Relaxed structures: P63/m AcBr3(10-10) on R-3c Al2O3(0001)

1 cell of AcBr3(10-10) on 2 of Al2O3(0001), with [0001] along [1-210]; the film is strained by +1.8% and +0.9% in the plane and −1.7% along its normal. The learned potential PET-MAD placed the film on the substrate, for up to three pairs of terminations. DFT then relaxed up to 6 Å on each side of the interface, with the rest of the substrate held and the rest of the film rigid, and the same atoms of each slab alone.

The interface (6 Ac, 32 Al, 18 Br and 48 O atoms), relaxed in r2SCAN+rVV10:
104
Lattice="4.7491 0 0 0 8.2256 0 0 0 50.4" pbc="T T F"
Al 0.001 2.742 6.688
Al 2.375 6.855 6.688
O 3.249 0.062 6.88
O 0.804 1.268 6.88
O 3.071 2.781 6.88
O 0.875 4.175 6.88
O 3.178 5.381 6.88
O 0.697 6.894 6.88
Al 2.375 1.37 7.763
Al 0 5.483 7.763
Al 0 0 8.026
Al 2.375 4.112 8.026
O 1.637 0.089 9.027
O 3.853 1.371 9.028
O 1.634 2.649 9.026
O 4.012 4.202 9.027
O 1.478 5.484 9.028
O 4.009 6.762 9.026
Al 0 2.741 9.902
Al 2.375 6.854 9.902
Al 2.374 1.371 10.359
Al 0 5.484 10.359
O 0.727 1.482 11.204
O 3.295 2.742 11.204
O 0.727 4.001 11.204
O 3.102 5.595 11.204
O 0.92 6.855 11.204
O 3.102 8.114 11.204
Al 0 0 12.042
Al 2.375 4.113 12.042
Al 0 2.742 12.525
Al 2.375 6.855 12.525
O 1.454 0 13.363
O 4.022 1.26 13.363
O 1.647 2.853 13.363
O 3.829 4.113 13.363
O 1.647 5.372 13.363
O 4.022 6.966 13.363
Al 2.375 1.371 14.201
Al 0 5.484 14.201
Al 0 0 14.684
Al 2.375 4.113 14.684
O 3.102 0.111 15.522
O 0.92 1.371 15.522
O 3.102 2.631 15.522
O 0.727 4.224 15.522
O 3.295 5.484 15.522
O 0.727 6.743 15.522
Al 0 2.742 16.36
Al 2.375 6.855 16.36
Al 2.375 1.371 16.842
Al 0 5.484 16.842
O 4.022 1.482 17.68
O 1.454 2.742 17.68
O 4.022 4.001 17.68
O 1.647 5.595 17.68
O 3.829 6.855 17.68
O 1.647 8.114 17.68
Al 2.378 4.119 18.535
Al 4.745 8.22 18.525
Al 0.001 2.74 18.966
Al 2.373 6.855 18.996
O 3.279 0.003 19.844
O 0.726 6.945 19.842
O 0.733 1.296 19.867
O 3.134 2.831 19.882
O 0.892 4.098 19.877
O 3.111 5.379 19.856
Al 2.375 1.353 20.868
Al 0.001 5.494 20.865
Al 2.378 4.125 21.146
Al 4.744 8.207 21.118
O 1.568 0.086 21.963
O 3.872 1.285 22.012
O 1.686 2.701 22.009
Al 4.748 2.726 22.013
O 3.949 4.219 22.038
O 1.503 5.434 22.008
O 4.048 6.805 22.001
Al 2.376 6.862 22.318
Br 2.368 7.137 24.796
Br 2.369 3.621 25.843
Ac 4.742 5.757 26.267
Br 4.745 0.787 26.593
Br 2.371 6.617 28.282
Ac 2.372 1.649 28.493
Br 4.746 3.81 28.742
Br 4.748 0.355 30.222
Br 2.376 3.044 31.415
Br 2.375 7.773 32.862
Ac 0 1.71 33.124
Br 4.748 4.953 33.429
Br 2.375 2.547 35.093
Ac 2.374 5.796 35.399
Br 4.746 7.96 35.658
Br 4.748 4.468 37.102
Br 2.376 7.157 38.296
Br 2.376 3.7 39.662
Ac 4.745 5.853 39.992
Br 0.004 0.875 40.117
Br 2.379 6.701 41.954
Ac 2.375 1.672 42.1
Br 4.747 3.899 42.53
Br 4.747 0.674 43.938

The strained slab of P63/m AcBr3(10-10) alone (6 Ac and 18 Br atoms), relaxed in r2SCAN+rVV10:
24
Lattice="4.7491 0 0 0 8.2256 0 0 0 33.6" pbc="T T F"
Br 2.432 6.657 7.063
Br 2.433 3.453 8.507
Ac 0.057 5.689 8.852
Br 0.056 0.627 9.098
Br 2.432 6.518 10.835
Ac 2.431 1.527 11.053
Br 0.058 3.68 11.312
Br 0.057 0.22 12.765
Br 2.435 2.91 13.958
Br 2.433 7.638 15.405
Ac 0.058 1.576 15.667
Br 0.057 4.819 15.972
Br 2.433 2.413 17.636
Ac 2.432 5.662 17.942
Br 0.055 7.826 18.201
Br 0.057 4.333 19.645
Br 2.435 7.023 20.839
Br 2.435 3.566 22.204
Ac 0.054 5.718 22.535
Br 0.062 0.741 22.66
Br 2.437 6.567 24.497
Ac 2.433 1.537 24.643
Br 0.056 3.765 25.073
Br 0.057 0.54 26.482
